Relaxed structures: TiAl(101) on TiAl-ended Ti3AlN(111) (antiperovskite structure)

The metal film is strained to fit the substrate, and the learned potential PET-MAD placed it. DFT then relaxed the substrate's upper half and the film's two nearest planes, with the rest of the film rigid.

The interface (64 Al, 20 N and 104 Ti atoms), relaxed in r2SCAN+rVV10:
188
Lattice="5.8049 0 0 -2.9025 25.1361 0 0 0 28.3917" pbc="T T F"
N 2.899 1.68 5.5
N -0.003 6.707 5.5
N 2.899 11.734 5.5
N -0.003 16.761 5.5
N 2.899 21.788 5.5
Ti 1.419 0.824 6.322
Ti 4.38 0.824 6.323
Ti 2.9 3.389 6.321
Ti 1.477 5.852 6.323
Ti 4.322 5.851 6.322
Ti -0.002 8.417 6.321
Ti 1.419 10.879 6.322
Ti 4.38 10.879 6.323
Ti 2.9 13.444 6.321
Ti -1.483 15.906 6.322
Ti 1.477 15.906 6.323
Ti -0.002 18.471 6.321
Ti -1.425 20.933 6.323
Ti 1.419 20.933 6.322
Ti 2.9 23.498 6.321
Al -0.002 3.354 6.433
Al 2.901 8.381 6.433
Al -0.002 13.408 6.433
Al 2.901 18.436 6.433
Al -0.002 23.463 6.433
N 5.803 0.002 7.549
N 2.901 5.029 7.549
N -0.002 10.056 7.549
N 2.901 15.083 7.549
N -0.002 20.111 7.549
Ti 0 1.676 8.767
Al 2.902 1.676 8.767
Ti 1.451 4.189 8.767
Ti 4.354 4.189 8.767
Al 0 6.703 8.767
Ti 2.902 6.703 8.767
Ti 1.451 9.216 8.767
Ti 4.354 9.216 8.767
Ti 0 11.73 8.767
Al 2.902 11.73 8.767
Ti -1.451 14.244 8.767
Ti 1.451 14.244 8.767
Al 0 16.757 8.767
Ti 2.903 16.757 8.767
Ti -1.451 19.271 8.767
Ti 1.451 19.271 8.767
Ti 0 21.785 8.767
Al 2.902 21.785 8.767
Ti -1.451 24.298 8.767
Ti 1.451 24.298 8.767
N -0.028 3.354 9.954
N 2.897 8.372 9.957
N 0.022 13.392 9.959
N 2.931 18.437 9.959
N -0.014 23.462 9.968
Ti 2.838 0.018 11.141
Al 5.725 0.014 11.137
Ti 1.423 2.543 11.118
Ti 4.319 2.523 11.145
Ti -0.031 5.037 11.12
Al 2.858 5.024 11.134
Ti 1.444 7.533 11.141
Ti 4.349 7.553 11.14
Ti 2.899 10.047 11.126
Ti -1.405 12.515 11.136
Ti 1.495 12.561 11.148
Ti -1.405 17.563 11.13
Ti 1.497 17.557 11.101
Ti -1.557 22.67 11.084
Al 0.006 10.024 11.152
Ti 0.033 15.034 11.169
Al 2.959 15.059 11.168
Al 0.018 20.101 11.159
Ti 2.927 20.101 11.16
Ti 1.358 22.592 11.195
N 2.831 1.715 12.329
N -0.026 6.687 12.33
N 0.083 16.722 12.342
N 2.94 11.689 12.358
N 2.877 21.808 12.366
Ti 1.226 0.911 13.377
Ti 4.22 5.811 13.389
Ti 1.422 10.769 13.431
Ti -1.335 21.02 13.417
Ti 4.246 0.894 13.547
Al -0.121 3.383 13.506
Ti 2.78 3.42 13.513
Ti 1.41 5.831 13.527
Al 2.868 8.302 13.518
Ti -0.009 8.353 13.525
Ti 4.389 10.768 13.517
Al 0.049 13.293 13.541
Ti 3.031 13.378 13.487
Ti 1.579 15.881 13.506
Ti 0.159 18.436 13.456
Al 3.011 18.383 13.459
Al -0.155 23.557 13.502
Ti 2.766 23.57 13.492
Ti -1.352 15.876 13.56
Ti 1.534 20.851 13.576
Al 2.604 1.773 15.806
Ti 5.554 1.788 15.816
Al 1.262 4.123 15.811
Ti 4.184 4.15 15.796
Al -0.117 6.45 15.804
Ti 2.825 6.455 15.808
Ti 1.429 8.794 15.841
Al 4.327 8.756 15.822
Al 2.943 11.018 15.837
Al 1.589 13.249 15.832
Al 0.208 15.468 15.847
Al -1.15 17.716 15.769
Ti 1.706 17.745 15.78
Al 3.398 19.996 15.751
Ti -1.854 24.605 15.778
Al 1.021 24.582 15.838
Ti 0.04 11.037 15.858
Ti -1.373 13.284 15.906
Ti 3.074 15.492 15.937
Ti 0.442 19.994 15.939
Ti -0.656 22.255 15.867
Al 2.227 22.283 15.879
Ti 3.309 18.432 18.121
Ti 2.339 0.157 18.174
Al 5.255 0.153 18.158
Ti 1.056 2.459 18.17
Al 3.954 2.451 18.152
Ti -0.27 4.749 18.162
Al 2.635 4.751 18.158
Al 1.294 7.041 18.156
Ti 4.2 7.036 18.178
Al -0.046 9.327 18.176
Ti 2.862 9.314 18.178
Ti 1.527 11.593 18.194
Al 4.416 11.604 18.191
Ti 0.183 13.871 18.176
Al 3.072 13.883 18.217
Ti -1.158 16.156 18.211
Al 1.724 16.161 18.202
Al 0.404 18.421 18.2
Al -0.907 20.71 18.206
Ti 2.009 20.714 18.216
Al -2.181 22.997 18.165
Ti 0.706 22.999 18.2
Al 0.865 0.821 20.511
Ti 3.768 0.821 20.511
Ti 2.448 3.106 20.511
Al 5.351 3.106 20.511
Ti 1.129 5.391 20.511
Al 4.031 5.391 20.511
Ti -0.19 7.676 20.511
Al 2.712 7.676 20.511
Al 1.393 9.961 20.511
Ti 4.295 9.961 20.511
Al 0.073 12.246 20.511
Ti 2.976 12.246 20.511
Al -1.246 14.531 20.511
Ti 1.657 14.531 20.511
Ti 0.337 16.816 20.511
Al 3.24 16.816 20.511
Ti -0.982 19.101 20.511
Al 1.921 19.101 20.511
Ti -2.301 21.387 20.511
Al 0.601 21.386 20.511
Al -0.718 23.672 20.511
Ti 2.184 23.672 20.511
Al 2.317 1.56 22.819
Ti 5.219 1.56 22.819
Al 0.997 3.845 22.819
Ti 3.9 3.845 22.819
Al -0.322 6.13 22.819
Ti 2.581 6.13 22.819
Ti 1.261 8.415 22.819
Al 4.164 8.415 22.819
Ti -0.058 10.7 22.819
Al 2.844 10.7 22.819
Ti -1.377 12.986 22.819
Al 1.525 12.986 22.819
Al 0.206 15.271 22.819
Ti 3.108 15.271 22.819
Al -1.114 17.556 22.819
Ti 1.789 17.556 22.819
Ti 0.47 19.841 22.819
Al 3.372 19.841 22.819
Ti -0.85 22.126 22.819
Al 2.053 22.126 22.819
Ti -2.169 24.411 22.819
Al 0.733 24.411 22.819

The substrate's slab alone (20 Al, 20 N and 60 Ti atoms), relaxed in r2SCAN+rVV10:
100
Lattice="5.8049 0 0 -2.9025 25.1361 0 0 0 28.3917" pbc="T T F"
N 2.899 1.68 5.5
N -0.003 6.707 5.5
N 2.899 11.734 5.5
N -0.003 16.761 5.5
N 2.899 21.788 5.5
Ti 1.419 0.824 6.322
Ti 4.38 0.824 6.323
Ti 2.9 3.389 6.321
Ti 1.477 5.852 6.323
Ti 4.322 5.851 6.322
Ti -0.002 8.417 6.321
Ti 1.419 10.879 6.322
Ti 4.38 10.879 6.323
Ti 2.9 13.444 6.321
Ti -1.483 15.906 6.322
Ti 1.477 15.906 6.323
Ti -0.002 18.471 6.321
Ti -1.425 20.933 6.323
Ti 1.419 20.933 6.322
Ti 2.9 23.498 6.321
Al -0.002 3.354 6.433
Al 2.901 8.381 6.433
Al -0.002 13.408 6.433
Al 2.901 18.436 6.433
Al -0.002 23.463 6.433
N 5.803 0.002 7.549
N 2.901 5.029 7.549
N -0.002 10.056 7.549
N 2.901 15.083 7.549
N -0.002 20.111 7.549
Ti 0 1.676 8.767
Al 2.902 1.676 8.767
Ti 1.451 4.189 8.767
Ti 4.354 4.189 8.767
Al 0 6.703 8.767
Ti 2.902 6.703 8.767
Ti 1.451 9.216 8.767
Ti 4.354 9.216 8.767
Ti 0 11.73 8.767
Al 2.902 11.73 8.767
Ti -1.451 14.244 8.767
Ti 1.451 14.244 8.767
Al 0 16.757 8.767
Ti 2.903 16.757 8.767
Ti -1.451 19.271 8.767
Ti 1.451 19.271 8.767
Ti 0 21.785 8.767
Al 2.902 21.785 8.767
Ti -1.451 24.298 8.767
Ti 1.451 24.298 8.767
N 0 3.351 9.952
N 2.902 8.379 9.952
N 0 13.406 9.952
N 2.902 18.433 9.952
N 0 23.46 9.952
Ti 1.446 2.518 11.135
Ti 4.357 2.518 11.135
Ti -0.001 5.023 11.134
Ti 1.455 7.545 11.135
Ti 4.348 7.545 11.135
Ti 2.902 10.05 11.134
Ti -1.447 12.572 11.135
Ti 1.446 12.572 11.135
Ti -0.001 15.077 11.134
Ti -1.457 17.599 11.135
Ti 1.455 17.6 11.135
Ti 2.902 20.104 11.134
Ti -1.448 22.627 11.135
Ti 1.446 22.627 11.135
Ti -0.001 25.132 11.134
Al 5.803 0.001 11.184
Al 2.901 5.029 11.184
Al -0.001 10.056 11.184
Al 2.901 15.083 11.184
Al -0.001 20.11 11.184
N 2.901 1.677 12.323
N -0.001 6.704 12.323
N 2.901 11.731 12.323
N -0.001 16.759 12.323
N 2.901 21.786 12.323
Ti 1.447 0.842 13.438
Ti 4.351 0.842 13.44
Ti 2.899 3.357 13.435
Ti 1.448 5.869 13.44
Ti 4.349 5.869 13.438
Ti -0.003 8.384 13.435
Ti 1.447 10.896 13.438
Ti 4.351 10.896 13.44
Ti 2.899 13.411 13.435
Ti -1.456 15.923 13.438
Ti 1.448 15.923 13.44
Ti -0.003 18.438 13.435
Ti -1.454 20.95 13.44
Ti 1.447 20.95 13.438
Ti 2.899 23.466 13.435
Al -0.003 3.356 13.659
Al 2.9 8.383 13.659
Al -0.003 13.41 13.659
Al 2.9 18.437 13.659
Al -0.003 23.465 13.659

The strained film alone (44 Al and 44 Ti atoms), relaxed in r2SCAN+rVV10:
88
Lattice="5.8049 0 0 -2.9025 25.1361 0 0 0 28.3917" pbc="T T F"
Al 1.645 1.305 15.781
Al 0.326 3.59 15.781
Al 4.811 5.875 15.781
Al 3.492 8.16 15.781
Al 2.173 10.445 15.781
Al 0.854 12.73 15.781
Al -0.466 15.015 15.781
Al -1.785 17.3 15.781
Al 2.701 19.585 15.781
Al 1.381 21.871 15.781
Al 0.062 24.156 15.781
Ti 4.525 1.318 15.937
Ti 3.206 3.603 15.937
Ti 1.887 5.888 15.937
Ti 0.567 8.174 15.937
Ti -0.752 10.459 15.937
Ti 3.734 12.744 15.937
Ti 2.414 15.029 15.937
Ti 1.095 17.314 15.937
Ti -0.224 19.599 15.937
Ti -1.544 21.884 15.937
Ti 2.942 24.169 15.937
Ti 0.175 1.958 18.233
Al 3.068 1.963 18.206
Al 1.749 4.248 18.206
Ti 4.661 4.243 18.233
Al 0.43 6.533 18.206
Ti 3.341 6.528 18.233
Al -0.89 8.818 18.206
Ti 2.022 8.813 18.233
Ti 0.703 11.098 18.233
Al 3.596 11.103 18.206
Ti -0.616 13.384 18.233
Al 2.277 13.388 18.206
Al 0.957 15.674 18.206
Ti 3.869 15.669 18.233
Al -0.362 17.959 18.206
Ti 2.55 17.954 18.233
Al -1.681 20.244 18.206
Ti 1.231 20.239 18.233
Ti -0.089 22.524 18.233
Al 2.804 22.529 18.206
Ti -1.408 24.809 18.233
Al 1.485 24.814 18.206
Al 0.059 0.349 20.55
Ti 2.962 0.349 20.55
Ti 1.642 2.634 20.55
Al 4.545 2.634 20.55
Ti 0.323 4.919 20.55
Al 3.225 4.919 20.55
Al 1.906 7.204 20.55
Ti 4.809 7.204 20.55
Al 0.587 9.489 20.55
Ti 3.489 9.489 20.55
Al -0.733 11.774 20.55
Ti 2.17 11.774 20.55
Ti 0.851 14.059 20.55
Al 3.753 14.059 20.55
Ti -0.469 16.345 20.55
Al 2.434 16.345 20.55
Ti -1.788 18.63 20.55
Al 1.115 18.63 20.55
Al -0.205 20.915 20.55
Ti 2.698 20.915 20.55
Al -1.524 23.2 20.55
Ti 1.379 23.2 20.55
Al 1.511 1.088 22.858
Ti 4.413 1.088 22.858
Al 0.191 3.373 22.858
Ti 3.094 3.373 22.858
Ti 1.775 5.659 22.858
Al 4.677 5.659 22.858
Ti 0.455 7.944 22.858
Al 3.358 7.944 22.858
Ti -0.864 10.229 22.858
Al 2.038 10.229 22.858
Al 0.719 12.514 22.858
Ti 3.622 12.514 22.858
Al -0.6 14.799 22.858
Ti 2.302 14.799 22.858
Al -1.919 17.084 22.858
Ti 0.983 17.084 22.858
Ti -0.336 19.369 22.858
Al 2.566 19.369 22.858
Ti -1.656 21.654 22.858
Al 1.247 21.654 22.858
Al -0.072 23.939 22.858
Ti 2.83 23.939 22.858
